Relaxed structures from a DFT study of these cases:
- a Si vacancy with added 2 H near the interface of Si3N4 on Si(001)
- a Si vacancy near the interface of Si3N4 on Si(001)

They can include metastable forms and reference structures, such as a clean host or a free molecule. Learned potentials proposed many of the starting structures, and made any amorphous part.

A periodic cell (H20N72Si162, charge +2), relaxed in r2SCAN:
254
Lattice="11.5491 0 0 0 11.5491 0 0.5542 0.4135 28.1478" pbc="T T T"
N 6.864 3.53 0.029
Si 6.57 8.952 0.048
N 11.411 5.025 0.094
N 6.568 10.642 0.129
H 0.102 5.996 0.26
N 4.041 3.934 0.46
N 4.161 0.221 0.573
Si 9.723 0.454 0.8
Si 9.932 4.552 0.978
Si 9.728 8.464 0.968
Si 2.484 3.459 1.142
Si 5.643 3.798 1.212
Si 2.554 11.523 1.239
Si 2.812 7.726 1.329
Si 5.65 11.416 1.414
Si 5.21 7.834 1.545
Si 9.969 2.363 2.23
Si 2.125 5.662 2.346
Si 9.771 6.386 2.381
Si 5.883 5.806 2.507
Si 9.633 10.194 2.493
Si 5.993 1.918 2.583
Si 2.158 9.635 2.583
Si 2.268 1.808 2.711
Si 5.713 9.675 2.934
Si 8.035 2.159 3.735
Si 0.183 6.045 3.702
Si 0.202 2.143 3.797
Si 7.871 6.044 3.769
Si 0.093 9.878 3.777
Si 3.965 5.764 3.887
Si 7.819 9.848 3.958
Si 4.146 1.928 4.06
Si 3.834 9.735 4.223
Si 0.176 4.104 5.123
Si 7.923 4.078 5.124
Si 0.158 0.218 5.207
Si 7.889 0.267 5.237
Si 0.159 7.912 5.151
Si 7.845 7.877 5.242
Si 4.042 3.923 5.307
Si 3.949 7.69 5.316
Si 4 0.116 5.501
Si 9.819 4.058 6.529
Si 9.8 0.177 6.616
Si 2.059 4.027 6.569
Si 6.014 4.027 6.566
Si 2.018 7.84 6.612
Si 5.923 7.83 6.601
Si 9.795 7.843 6.556
Si 2.006 0.198 6.697
Si 6.005 0.18 6.693
Si 9.799 2.153 7.932
Si 9.798 9.752 7.95
Si 2.031 2.15 7.991
Si 5.966 2.143 7.986
Si 2.053 5.925 7.965
Si 5.955 5.923 7.968
Si 9.796 5.941 7.961
Si 5.963 9.743 7.976
Si 2.064 9.756 7.975
Si 3.997 2.152 9.3
Si 7.887 2.151 9.331
Si 7.861 5.936 9.335
Si 11.71 5.939 9.342
Si 4.001 5.95 9.3
Si 7.875 9.712 9.336
Si 11.705 9.727 9.344
Si 4.011 9.758 9.307
Si 11.679 2.159 9.354
Si 4.008 0.174 10.583
Si 7.9 0.16 10.579
Si 11.697 0.163 10.593
Si 3.981 4.059 10.698
Si 4.005 7.836 10.713
Si 7.839 4.052 10.753
Si 11.71 4.072 10.75
Si 7.855 7.807 10.761
Si 11.728 7.814 10.764
Si 2.075 0.187 11.914
Si 5.954 0.176 11.886
Si 9.793 11.665 11.952
Si 2.104 4.107 12.119
Si 5.859 4.068 12.105
Si 9.783 4.082 12.086
Si 2.124 7.832 12.15
Si 5.894 7.805 12.127
Si 9.789 7.776 12.114
Si 9.811 2.064 13.234
Si 5.976 2.044 13.282
Si 2.036 2.082 13.282
Si 9.792 9.76 13.342
Si 2.064 9.875 13.329
Si 5.982 9.855 13.282
Si 5.854 5.902 13.623
Si 9.79 5.915 13.602
Si 2.141 5.942 13.658
H 3.12 2.043 14.303
H 4.979 1.844 14.421
Si 7.907 2.009 14.515
Si 4.037 10.18 14.547
Si 11.68 2.025 14.578
Si 7.87 9.738 14.677
Si 11.696 9.788 14.707
Si 7.806 5.844 14.937
Si 11.745 5.933 15.002
Si 4.016 6.044 15.216
Si 7.877 11.721 15.915
Si 4.125 8.374 15.977
Si 11.614 11.735 16.004
Si 7.845 3.73 16.066
Si 11.707 3.79 16.084
Si 7.776 7.871 16.147
Si 4.044 0.343 16.171
Si 11.819 7.996 16.241
H 9.593 9.808 17.147
Si 9.685 0.683 17.308
Si 9.784 3.15 17.292
Si 9.733 8.322 17.321
Si 1.948 0.285 17.39
Si 3.977 4.283 17.43
Si 2.333 8.72 17.371
Si 6.081 11.712 17.401
Si 5.929 8.577 17.459
Si 6.197 3.199 17.687
Si 1.745 3.31 17.767
N 6.136 10.154 18.207
N 2.098 10.287 18.235
N 6.338 1.546 18.476
N 1.581 1.652 18.495
N 2.76 7.439 18.503
N 5.639 7.385 18.696
N 9.798 4 18.88
N 1.272 4.556 18.935
H 6.416 6.759 18.882
H 11.572 7.203 18.877
H 6.885 10.118 18.912
N 6.692 4.341 18.956
N 4.006 5.046 19.236
Si 4.166 6.871 19.36
N 11.135 9.906 19.447
Si 9.927 11.169 19.428
Si 1.344 7.352 19.509
Si 9.823 8.724 19.628
Si 8.247 4.072 19.702
Si 11.296 4.258 19.778
Si 1.248 10.173 19.789
Si 0.769 1.375 20.081
N 8.752 10.085 20.139
Si 6.452 1.67 20.235
Si 5.407 4.268 20.168
N 10.662 0.879 20.267
Si 2.396 4.891 20.256
H 10.037 1.65 20.482
N 1.657 8.744 20.512
N 7.839 2.626 20.639
N 5.117 2.689 20.682
N 0.517 2.947 20.667
N 1.73 6.348 20.79
N 1.598 11.545 20.811
H 4.038 10.304 20.851
N 9.3 7.764 20.991
H 6.158 8.702 20.998
N 8.399 5.056 21.112
N 4.134 7.124 21.119
N 10.953 5.078 21.284
N 6.012 0.554 21.509
H 6.521 5.798 21.537
Si 2.574 7.735 21.509
N 5.764 5.127 21.595
Si 8.361 9.218 21.62
N 3.113 4.377 21.749
Si 9.603 6.164 21.703
N 6.633 9.21 21.742
N 4.004 10.396 21.869
Si 8.318 3.593 22.019
Si 11.261 3.501 22.063
Si 4.903 1.784 22.156
Si 4.285 5.703 22.196
Si 2.669 11.471 22.231
N 3.188 1.577 22.345
Si 5.715 10.564 22.302
N 9.802 2.781 22.394
H 11.602 8.803 22.527
Si 2.523 3.104 22.814
H 11.038 11.571 22.803
N 11.321 7.975 23.041
N 2.434 8.079 23.096
N 0.845 3.048 23.215
N 8.98 9.537 23.242
N 9.31 6.419 23.433
N 8.002 3.808 23.722
N 5.459 2.028 23.807
Si 9.837 8.084 23.844
N 2.118 10.836 23.801
N 10.911 11.521 23.813
N 8.239 0.941 23.858
Si 9.119 2.41 23.918
N 4.24 5.945 23.892
Si 1.123 7.429 23.921
N 6.069 10.818 24.004
N 1.381 5.784 24.062
H 4.462 7.922 24.23
Si 9.248 11.08 24.187
N 3.116 3.536 24.338
Si 2.69 9.245 24.313
Si 6.606 0.876 24.445
H 0.62 5.272 24.503
Si 8.406 5.328 24.493
Si 2.843 5.202 24.735
N 4.323 8.821 24.68
Si 12.001 2.744 24.841
Si 0.82 11.539 24.774
N 7.057 6.305 24.885
Si 5.511 5.644 25.013
N 10.295 2.51 25.08
Si 4.485 2.795 25.06
N 1.425 8.429 25.314
Si 5.575 9.765 25.293
N 1.316 1.487 25.526
N 10.117 8.398 25.561
N 5.251 4.141 25.781
N 11.962 4.093 25.891
N 8.828 10.838 25.862
N 9.128 4.885 26.02
N 11.916 10.709 26.147
N 6.59 1.005 26.188
N 3.939 1.735 26.308
Si 10.325 3.728 26.255
N 6.996 8.841 26.285
Si 11.686 9.032 26.263
Si 6.778 7.078 26.446
Si 8.836 9.225 26.36
N 2.826 5.334 26.472
N 4.755 10.578 26.519
N 5.199 6.521 26.56
Si 2.321 1.718 26.938
Si 5.046 0.633 26.997
H 4.047 10.036 26.996
Si 8.015 11.939 27.034
Si 4.453 5.061 27.064
Si 1.428 4.578 27.154
H 10.289 3.261 27.641
Si 8.589 5.083 27.687
N 7.795 6.583 27.694
Si 12.013 11.072 27.826
N 9.048 1.331 27.904
N 2.066 3.183 27.933
H 2.984 8.321 28.046
N 11.618 9.243 28.03
N 2.047 11.888 27.996
H 7.757 2.975 28.119
H 8.388 7.311 28.081
N 8.853 9.001 28.069

A periodic cell (H20N72Si162, charge +2), relaxed in r2SCAN:
254
Lattice="11.5491 0 0 0 11.5491 0 0.5542 0.4135 28.1478" pbc="T T T"
N 6.862 3.529 0.029
Si 6.564 8.951 0.04
N 11.408 5.026 0.104
N 6.564 10.64 0.132
H 0.088 6.002 0.252
N 4.035 3.929 0.469
N 4.155 0.219 0.581
Si 9.718 0.458 0.79
Si 9.925 4.554 0.978
Si 9.719 8.468 0.965
Si 2.479 3.451 1.143
Si 5.638 3.791 1.208
Si 2.548 11.514 1.238
Si 2.805 7.715 1.312
Si 5.644 11.409 1.414
Si 5.201 7.829 1.531
Si 9.965 2.364 2.212
Si 2.117 5.655 2.333
Si 9.764 6.39 2.369
Si 5.875 5.803 2.492
Si 9.625 10.202 2.479
Si 5.99 1.91 2.571
Si 2.151 9.621 2.569
Si 2.263 1.798 2.705
Si 5.704 9.665 2.923
Si 8.033 2.153 3.71
Si 0.174 6.044 3.684
Si 7.863 6.04 3.747
Si 0.194 2.136 3.778
Si 0.085 9.87 3.755
Si 3.958 5.76 3.872
Si 7.813 9.838 3.936
Si 4.143 1.921 4.046
Si 3.826 9.722 4.21
Si 0.171 4.1 5.094
Si 7.917 4.072 5.092
Si 0.153 7.909 5.129
Si 0.154 0.209 5.177
Si 7.881 0.258 5.204
Si 7.837 7.87 5.214
Si 4.036 3.917 5.286
Si 3.94 7.681 5.301
Si 3.993 0.108 5.48
Si 2.049 4.021 6.54
Si 6.012 4.02 6.534
Si 9.811 4.049 6.49
Si 9.783 7.835 6.525
Si 9.794 0.162 6.574
Si 2.006 7.833 6.589
Si 5.923 7.822 6.574
Si 1.997 0.188 6.668
Si 6.004 0.169 6.663
Si 5.963 2.133 7.947
Si 9.794 2.137 7.879
Si 2.038 5.918 7.934
Si 5.958 5.914 7.934
Si 9.793 5.929 7.919
Si 2.052 9.75 7.946
Si 5.964 9.734 7.945
Si 9.791 9.744 7.911
Si 2.017 2.142 7.955
Si 3.992 2.142 9.25
Si 3.996 5.944 9.248
Si 7.892 2.133 9.282
Si 11.658 2.139 9.311
Si 7.863 5.927 9.299
Si 11.692 5.919 9.309
Si 4.008 9.745 9.264
Si 7.876 9.702 9.306
Si 11.689 9.712 9.309
Si 3.99 0.164 10.526
Si 7.924 0.159 10.547
Si 3.964 4.055 10.63
Si 11.671 11.695 10.553
Si 7.877 4.025 10.702
Si 11.678 4.047 10.7
Si 4.004 7.826 10.668
Si 7.879 7.796 10.724
Si 11.705 7.799 10.722
Si 5.936 11.708 11.827
Si 2.056 11.714 11.852
Si 2.074 4.074 12.035
Si 5.859 4.095 12.011
Si 9.792 11.656 11.956
Si 9.781 4.059 12.09
Si 2.114 7.788 12.088
Si 5.906 7.782 12.065
Si 9.793 7.763 12.104
Si 6.135 2.079 13.081
Si 2.083 2.061 13.2
Si 6.045 9.842 13.221
Si 9.848 2.045 13.252
Si 9.801 9.744 13.338
Si 2.008 9.846 13.256
Si 2.111 5.895 13.572
Si 5.894 5.891 13.553
Si 9.802 5.903 13.595
H 3.348 2.031 14.002
Si 4.043 9.87 14.361
Si 7.884 2.006 14.552
Si 11.763 2.018 14.595
Si 7.885 9.721 14.681
Si 11.7 9.763 14.714
Si 7.814 5.834 14.924
Si 4.012 5.829 15.038
Si 11.762 5.911 14.993
H 4.019 11.472 15.12
Si 7.862 11.697 15.929
Si 4.106 8.206 15.964
Si 11.654 11.718 16.005
Si 7.87 3.739 16.089
Si 11.748 3.783 16.107
Si 7.78 7.856 16.149
Si 11.84 7.97 16.247
Si 4.026 0.968 16.423
Si 4.017 3.471 16.767
H 9.617 9.786 17.116
Si 9.704 0.675 17.299
Si 9.813 3.157 17.298
Si 9.748 8.302 17.319
Si 1.96 0.278 17.448
Si 5.909 8.533 17.445
Si 2.35 8.694 17.396
Si 6.065 11.744 17.435
Si 6.243 3.174 17.721
Si 1.774 3.267 17.807
N 6.024 10.144 18.149
N 2.114 10.267 18.246
N 6.425 1.527 18.524
N 1.52 1.623 18.533
N 2.783 7.439 18.528
N 5.653 7.384 18.714
H 6.404 6.706 18.818
N 9.818 4 18.882
H 11.602 7.185 18.894
N 6.685 4.336 18.97
N 1.339 4.518 18.967
H 6.657 10.095 18.957
N 4.035 5.096 19.43
Si 4.189 6.833 19.405
N 11.133 9.901 19.443
Si 9.917 11.158 19.437
Si 1.371 7.337 19.539
Si 9.823 8.72 19.629
Si 8.253 4.075 19.713
Si 11.335 4.251 19.791
Si 1.248 10.159 19.803
Si 0.729 1.356 20.12
N 8.738 10.072 20.122
Si 5.384 4.294 20.201
N 10.623 0.856 20.307
Si 6.474 1.681 20.281
Si 2.489 4.896 20.276
H 10 1.622 20.547
N 1.659 8.739 20.535
N 7.856 2.638 20.665
N 5.131 2.69 20.699
N 0.488 2.925 20.689
N 1.769 6.341 20.814
N 1.581 11.533 20.832
H 4.021 10.275 20.875
N 9.303 7.766 20.991
N 8.412 5.067 21.113
H 6.104 8.61 21.116
N 4.177 7.176 21.178
N 10.97 5.085 21.288
N 6.015 0.555 21.535
Si 2.601 7.738 21.532
H 6.54 5.783 21.612
Si 8.349 9.213 21.613
N 5.794 5.101 21.671
Si 9.617 6.167 21.706
N 3.108 4.373 21.816
N 6.624 9.214 21.751
N 3.998 10.4 21.888
Si 8.313 3.617 22.038
Si 11.258 3.509 22.08
Si 4.894 1.791 22.169
Si 4.302 5.707 22.224
Si 2.662 11.473 22.249
Si 5.708 10.565 22.316
N 3.178 1.576 22.365
N 9.795 2.806 22.42
H 11.603 8.791 22.518
Si 2.517 3.108 22.848
H 11.033 11.569 22.807
N 11.315 7.973 23.045
N 2.421 8.084 23.115
N 0.835 3.043 23.235
N 8.976 9.545 23.235
N 9.303 6.425 23.435
N 7.991 3.818 23.741
N 5.448 2.033 23.823
Si 9.83 8.091 23.841
N 2.109 10.838 23.818
N 10.902 11.527 23.818
N 8.229 0.949 23.866
Si 9.108 2.42 23.934
N 4.231 5.952 23.923
Si 1.113 7.428 23.931
N 6.06 10.821 24.019
N 1.368 5.786 24.086
Si 9.238 11.087 24.185
H 4.445 7.916 24.256
Si 2.678 9.245 24.328
N 3.097 3.532 24.381
Si 6.595 0.881 24.453
H 0.608 5.275 24.527
Si 8.401 5.338 24.501
N 4.311 8.821 24.699
Si 2.834 5.205 24.751
Si 0.808 11.54 24.781
Si 11.988 2.742 24.855
N 7.051 6.311 24.9
Si 5.506 5.643 25.029
N 10.282 2.507 25.1
Si 4.478 2.798 25.078
N 1.412 8.428 25.328
Si 5.564 9.766 25.302
N 1.302 1.484 25.54
N 10.106 8.4 25.562
N 5.249 4.141 25.8
N 11.954 4.09 25.906
N 8.818 10.84 25.862
N 9.127 4.897 26.029
N 6.581 1.008 26.197
N 11.898 10.71 26.151
N 3.932 1.733 26.322
Si 10.316 3.731 26.266
N 6.989 8.843 26.293
Si 11.673 9.032 26.266
Si 8.828 9.228 26.358
N 2.818 5.34 26.492
Si 6.772 7.079 26.459
N 4.753 10.575 26.535
N 5.197 6.521 26.582
Si 2.312 1.716 26.943
Si 5.04 0.632 27.005
H 4.033 10.039 27
Si 8.007 11.94 27.034
Si 4.445 5.063 27.076
Si 1.422 4.578 27.163
H 10.277 3.27 27.653
Si 8.583 5.087 27.691
N 7.789 6.586 27.71
Si 12.005 11.071 27.827
N 9.037 1.335 27.904
N 2.057 3.18 27.942
H 2.973 8.311 28.032
N 11.613 9.242 28.035
N 2.039 11.883 28
H 7.755 2.975 28.113
H 8.392 7.314 28.084
N 8.847 9.002 28.068

A periodic cell (H20N72Si162, charge +2), relaxed in r2SCAN:
254
Lattice="11.5491 0 0 0 11.5491 0 0.5542 0.4135 28.1478" pbc="T T T"
N 6.876 3.544 0.035
Si 6.568 8.965 0.033
N 11.427 5.023 0.119
N 6.583 10.655 0.142
H 0.087 6.009 0.236
N 4.045 3.93 0.468
N 4.168 0.231 0.585
Si 9.733 0.451 0.794
Si 9.936 4.558 0.976
Si 9.725 8.473 0.954
Si 2.49 3.454 1.137
Si 5.647 3.806 1.21
Si 2.56 11.531 1.238
Si 2.816 7.737 1.318
Si 5.658 11.425 1.414
Si 5.213 7.848 1.535
Si 9.97 2.371 2.234
Si 2.131 5.675 2.34
Si 9.771 6.402 2.384
Si 5.883 5.821 2.499
Si 9.635 10.194 2.497
Si 6.001 1.931 2.584
Si 2.163 9.64 2.581
Si 2.274 1.819 2.719
Si 5.715 9.679 2.933
Si 8.04 2.175 3.732
Si 0.192 6.058 3.687
Si 0.21 2.16 3.792
Si 7.871 6.06 3.759
Si 0.099 9.896 3.761
Si 3.97 5.779 3.881
Si 7.816 9.867 3.951
Si 4.155 1.944 4.058
Si 3.835 9.755 4.219
Si 0.182 4.129 5.118
Si 7.929 4.1 5.118
Si 0.17 7.935 5.132
Si 0.166 0.236 5.194
Si 7.896 0.287 5.227
Si 7.849 7.896 5.232
Si 4.047 3.943 5.308
Si 3.959 7.704 5.312
Si 4.007 0.132 5.5
Si 9.829 4.085 6.516
Si 9.807 7.87 6.523
Si 9.809 0.195 6.59
Si 2.066 4.05 6.565
Si 6.025 4.05 6.56
Si 2.022 7.868 6.598
Si 5.933 7.854 6.591
Si 2.01 0.219 6.684
Si 6.016 0.199 6.681
Si 9.81 2.169 7.899
Si 9.811 5.984 7.931
Si 9.809 9.774 7.915
Si 2.035 2.168 7.979
Si 5.978 2.16 7.971
Si 5.965 5.95 7.958
Si 2.057 5.956 7.956
Si 2.07 9.784 7.963
Si 5.975 9.769 7.966
Si 4.008 2.173 9.276
Si 7.915 2.17 9.296
Si 11.677 2.173 9.329
Si 4.009 5.985 9.282
Si 7.89 5.987 9.305
Si 11.709 5.975 9.331
Si 7.901 9.74 9.306
Si 11.699 9.748 9.316
Si 4.02 9.787 9.289
Si 7.916 0.181 10.547
Si 4.014 0.202 10.567
Si 11.691 0.177 10.568
Si 3.995 4.085 10.657
Si 7.892 4.092 10.68
Si 11.703 4.089 10.71
Si 4.014 7.874 10.694
Si 7.87 7.856 10.744
Si 11.734 7.86 10.751
Si 5.982 0.21 11.845
Si 2.065 0.197 11.88
Si 9.798 11.683 11.945
Si 5.931 4.127 11.99
Si 2.096 4.12 12.052
Si 9.795 4.088 12.08
Si 9.798 7.797 12.11
Si 2.133 7.887 12.133
Si 5.905 7.883 12.108
Si 1.995 2.103 13.215
Si 6.024 2.125 13.167
Si 9.8 2.07 13.25
Si 9.795 9.78 13.339
Si 2.095 9.926 13.348
Si 5.949 9.933 13.298
Si 5.899 5.939 13.515
Si 9.803 5.925 13.591
Si 2.123 5.96 13.562
H 4.888 2.08 14.114
H 3.133 2.043 14.158
Si 7.878 2.022 14.527
Si 11.691 2.029 14.588
Si 4.041 10.318 14.636
Si 7.858 9.76 14.669
Si 11.708 9.792 14.706
Si 7.804 5.851 14.914
Si 4.028 5.943 15.007
Si 11.772 5.924 14.987
Si 4.115 8.344 15.924
Si 7.848 11.725 15.928
Si 11.631 11.731 16.013
Si 7.859 3.743 16.079
Si 11.743 3.789 16.105
Si 7.773 7.878 16.124
Si 11.838 7.987 16.23
Si 4.006 0.69 16.283
Si 4.001 3.257 16.732
H 9.605 9.796 17.128
Si 9.686 0.689 17.303
Si 9.803 3.169 17.289
Si 9.739 8.308 17.306
Si 5.898 8.531 17.447
Si 2.363 8.683 17.395
Si 6.035 11.712 17.446
Si 1.966 11.794 17.447
Si 6.232 3.134 17.708
Si 1.777 3.222 17.8
N 6.064 10.122 18.177
N 2.09 10.239 18.259
N 6.421 1.497 18.528
N 1.504 1.587 18.536
N 2.772 7.423 18.527
H 6.37 6.634 18.735
N 5.649 7.351 18.692
N 9.81 3.995 18.885
H 11.594 7.167 18.887
H 6.745 10.075 18.946
N 6.673 4.31 18.959
N 1.34 4.486 18.96
N 4.029 5.078 19.428
Si 4.183 6.813 19.388
Si 9.901 11.156 19.436
Si 1.362 7.32 19.533
N 11.115 9.897 19.453
Si 9.809 8.713 19.618
Si 8.243 4.064 19.704
Si 11.332 4.235 19.783
Si 1.231 10.14 19.808
Si 0.716 1.337 20.12
N 8.719 10.064 20.119
Si 5.378 4.276 20.189
N 10.609 0.84 20.33
Si 6.47 1.666 20.275
Si 2.486 4.876 20.265
H 9.989 1.615 20.549
N 1.637 8.718 20.543
N 7.848 2.63 20.669
N 5.124 2.675 20.699
N 0.479 2.909 20.691
N 1.763 6.321 20.808
N 1.569 11.515 20.842
H 4.013 10.243 20.885
N 9.301 7.763 20.992
N 8.403 5.062 21.107
H 6.102 8.606 21.117
N 4.172 7.164 21.169
N 10.965 5.076 21.282
N 6.015 0.547 21.543
Si 2.593 7.717 21.524
H 6.53 5.773 21.592
Si 8.343 9.208 21.608
N 5.791 5.084 21.664
Si 9.611 6.159 21.693
N 3.102 4.363 21.816
N 6.62 9.201 21.764
N 3.994 10.391 21.896
Si 8.302 3.615 22.033
Si 11.254 3.505 22.076
Si 4.889 1.783 22.164
Si 4.3 5.696 22.209
Si 2.656 11.464 22.243
Si 5.705 10.559 22.314
N 3.174 1.567 22.372
N 9.789 2.81 22.426
H 11.605 8.767 22.482
Si 2.511 3.101 22.846
H 11.036 11.574 22.807
N 11.318 7.975 23.047
N 2.426 8.073 23.112
N 0.828 3.044 23.24
N 8.974 9.546 23.235
N 9.3 6.425 23.428
N 7.985 3.822 23.744
N 5.448 2.032 23.823
Si 9.83 8.091 23.83
N 2.11 10.833 23.822
N 10.903 11.531 23.818
N 8.229 0.95 23.868
Si 9.102 2.425 23.933
N 4.232 5.946 23.917
Si 1.114 7.425 23.926
N 6.058 10.82 24.023
N 1.366 5.782 24.09
Si 9.24 11.088 24.177
H 4.448 7.92 24.259
Si 2.678 9.239 24.319
Si 6.595 0.881 24.446
N 3.093 3.527 24.383
H 0.601 5.269 24.516
Si 8.399 5.345 24.491
Si 2.836 5.202 24.743
N 4.309 8.82 24.71
Si 0.811 11.537 24.778
Si 11.981 2.739 24.857
N 7.051 6.317 24.9
Si 5.506 5.644 25.021
N 10.273 2.509 25.108
Si 4.479 2.799 25.071
N 1.415 8.423 25.327
Si 5.562 9.77 25.301
N 1.299 1.483 25.545
N 10.108 8.399 25.559
N 5.253 4.141 25.798
N 11.949 4.083 25.921
N 8.827 10.845 25.862
N 9.129 4.913 26.026
N 6.59 1.012 26.198
N 11.905 10.708 26.153
N 3.938 1.733 26.322
Si 10.308 3.738 26.263
N 6.993 8.849 26.298
Si 11.676 9.029 26.257
Si 8.833 9.231 26.352
N 2.822 5.337 26.489
Si 6.771 7.083 26.456
N 5.198 6.523 26.582
N 4.769 10.575 26.552
Si 2.318 1.717 26.937
Si 8.02 0.397 27.027
Si 5.05 0.638 27.002
H 4.026 10.051 26.995
Si 4.45 5.063 27.069
Si 1.429 4.576 27.162
H 10.236 3.294 27.66
Si 8.589 5.105 27.685
N 7.787 6.597 27.713
Si 12.018 11.064 27.824
N 9.053 1.332 27.914
N 2.066 3.18 27.945
H 2.981 8.33 28.038
N 11.622 9.239 28.034
N 2.047 11.889 28.007
H 7.755 2.987 28.104
H 8.389 7.328 28.082
N 8.853 9.012 28.067
